Relaxed surfaces of LuBiO3 (R3c)

Miller indices refer to the conventional cell with roughly a = 5.9 Å, c = 15.0 Å. A slab's termination, or an adsorbate's site, needn't be the most stable one. Unless it was free, the lattice is the bulk crystal's, which may come from another functional.

A (01-12) slab (6 Bi, 6 Lu and 18 O atoms), relaxed in r2SCAN with the first 10 atoms held:
30
Lattice="5.955 0 0 0 6.0391 0 0 0 25.9977" pbc="T T F"
O 1.048 2.1 11.86
O 1.93 5.12 11.86
Lu 0 0.06 11.958
Lu 2.978 3.079 11.958
O 4.355 1.556 12.646
O 4.577 4.576 12.646
Bi 0 2.658 13.757
Bi 2.978 5.677 13.757
O 0.552 0.523 14.138
O 2.426 3.542 14.138
O 4.944 2.07 7.673
O 3.989 5.089 7.673
Lu 5.817 0.067 7.874
Lu 3.115 3.087 7.874
O 1.636 1.538 8.383
O 1.341 4.558 8.383
Bi 0.103 2.652 9.578
Bi 2.875 5.671 9.578
O 5.428 0.462 9.884
O 3.504 3.482 9.884
O 5.029 2.292 15.978
O 3.904 5.311 15.978
Lu 0.06 0.109 16.224
Lu 2.918 3.128 16.224
O 1.821 1.37 16.804
O 1.156 4.39 16.804
Bi 5.785 2.833 17.967
Bi 3.148 5.852 17.967
O 5.109 0.659 18.157
O 3.824 3.679 18.157

A (11-20) slab (8 Bi, 8 Lu and 24 O atoms), relaxed in r2SCAN:
40
Lattice="6.0391 0 0 0.1671 8.4797 0 0 0 28.0317" pbc="T T F"
O 1.347 3.638 8.671
O 1.248 0.513 8.793
O 3.567 6.385 9.006
Bi 0.096 2.133 9.296
Bi 5.647 6.367 9.354
Lu 3.051 4.207 9.706
Lu 3.119 8.468 9.839
O 3.406 2.095 10.41
O 5.082 4.75 10.575
O 5.2 8.002 10.598
O 2.038 4.668 11.407
O 0.391 2.169 11.58
O 2.291 8.417 11.769
Lu 0.091 4.219 12.334
Lu 6.007 0.118 12.435
Bi 2.747 1.889 12.504
O 0.469 6.49 12.834
Bi 2.656 6.047 12.942
O 4.307 0.755 13.692
O 4.627 4.442 13.893
O 1.607 4.442 14.139
O 1.288 0.755 14.34
Bi 5.676 6.047 15.09
O 3.488 6.49 15.197
Bi 5.767 1.889 15.528
Lu 2.988 0.118 15.597
Lu 3.111 4.219 15.698
O 5.311 8.417 16.263
O 3.411 2.169 16.452
O 5.057 4.668 16.624
O 2.18 8.002 17.434
O 2.062 4.75 17.457
O 0.386 2.095 17.621
Lu 6.139 8.468 18.193
Lu 6.071 4.207 18.326
Bi 3.116 2.133 18.735
Bi 2.627 6.367 18.677
O 0.548 6.385 19.026
O 4.268 0.513 19.239
O 4.367 3.638 19.361

A (11-23) slab (10 Bi, 10 Lu and 30 O atoms), relaxed in r2SCAN with the first 16 atoms held:
50
Lattice="6.0391 0 0 2.936 9.8877 0 0 0 27.6593" pbc="T T F"
O 3.459 6.643 11.558
O 2.1 2.664 11.841
Lu 6.099 3.569 12.379
Bi 5.677 0.108 12.727
O 3.542 0.443 13.308
O 4.576 4.519 13.591
O 1.556 4.719 13.686
Lu 3.079 6.259 13.655
Bi 2.658 2.797 14.004
O 5.12 7.247 14.016
O 6.562 2.135 14.112
O 8.139 8.044 14.394
Lu 6.099 8.949 14.932
Bi 5.677 5.487 15.281
O 3.542 5.822 15.861
O 1.64 0.011 16.144
Bi 5.288 9.238 7.842
O 3.346 9.601 8.384
O 4.384 3.993 8.66
Bi 5.474 2.069 8.95
O 1.114 3.544 8.904
Lu 6.019 5.464 8.924
O 3.21 0.826 9.005
O 2.015 6.252 9.017
O 5.128 7.472 9.06
Lu 2.944 8.032 9.887
Bi 2.747 4.446 10.041
O 6.03 5.201 10.961
O 5.108 2.005 11.097
O 7.518 9.052 11.083
Lu 2.993 0.809 11.152
O 4.383 9.224 11.256
Bi 5.561 7.305 11.761
O 4.725 0.266 16.167
Lu 6.312 1.761 16.25
O 2.311 2.761 16.506
O 6.497 7.511 16.556
Bi 2.743 8.291 16.58
O 5.373 3.594 16.959
Lu 3.111 4.583 17.639
Bi 2.972 1.192 17.924
O 0.756 1.343 18.496
O 7.405 5.337 18.537
Lu 6.248 7.21 18.615
O 4.674 5.655 18.781
O 8.069 8.459 18.821
O 3.627 2.937 19.03
Bi 5.802 3.873 19.046
O 5.11 8.79 19.548
Lu 3.355 9.642 19.76

A (10-10) slab (14 Bi, 14 Lu and 42 O atoms), relaxed in r2SCAN with the first 30 atoms held:
70
Lattice="5.955 0 0 0 14.8948 0 0 0 26.3178" pbc="T T F"
O 4.577 6.558 11.058
O 1.378 14.005 11.058
O 5.403 1.593 11.154
O 0.552 9.04 11.154
Bi 2.978 0.648 11.345
Lu 2.978 4.936 11.345
Bi 2.978 8.096 11.345
Lu 2.978 12.383 11.345
O 1.048 4.075 11.822
O 4.907 11.523 11.822
O 4.355 4.075 12.777
O 1.6 11.523 12.777
O 2.426 6.558 12.873
O 3.529 14.005 12.873
Lu 0 2.454 13.064
Bi 0 5.613 13.064
Lu 0 9.901 13.064
Bi 0 13.061 13.064
O 1.93 1.593 13.541
O 4.025 9.04 13.541
O 4.577 1.593 14.496
O 1.378 9.04 14.496
O 0.552 4.075 14.592
O 5.403 11.523 14.592
Bi 2.978 3.131 14.783
Lu 2.978 7.419 14.783
Bi 2.978 10.578 14.783
Lu 2.978 14.866 14.783
O 4.907 6.558 15.26
O 1.048 14.005 15.26
O 2.43 4.307 7.354
O 3.525 11.754 7.354
Bi 2.933 6.228 7.761
Bi 3.022 13.676 7.761
Lu 3.07 2.535 8.221
O 4.915 5.996 8.171
Lu 2.885 9.983 8.221
O 1.04 13.443 8.171
O 4.973 1.609 8.34
O 0.982 9.057 8.34
O 1.685 1.41 9.289
O 4.27 8.858 9.289
Lu 5.868 7.357 9.471
Lu 0.087 14.805 9.471
Bi 5.839 3.114 9.688
Bi 0.116 10.561 9.688
O 3.697 3.576 9.889
O 2.008 6.476 9.857
O 2.258 11.023 9.889
O 3.947 13.923 9.857
O 2.237 1.547 16.254
O 3.718 8.995 16.254
O 1.767 6.511 16.451
O 4.188 13.959 16.451
Bi 0.136 0.585 16.555
Lu 5.93 4.777 16.625
Bi 5.819 8.033 16.555
Lu 0.025 12.225 16.625
O 4.173 3.636 16.846
O 1.782 11.083 16.846
O 4.993 6.525 17.882
O 0.962 13.972 17.882
Lu 2.844 2.577 18.012
O 1.227 3.842 17.987
Lu 3.111 10.025 18.012
O 4.728 11.289 17.987
Bi 2.884 6.292 18.359
Bi 3.071 13.739 18.359
O 3.434 0.76 18.904
O 2.521 8.208 18.904
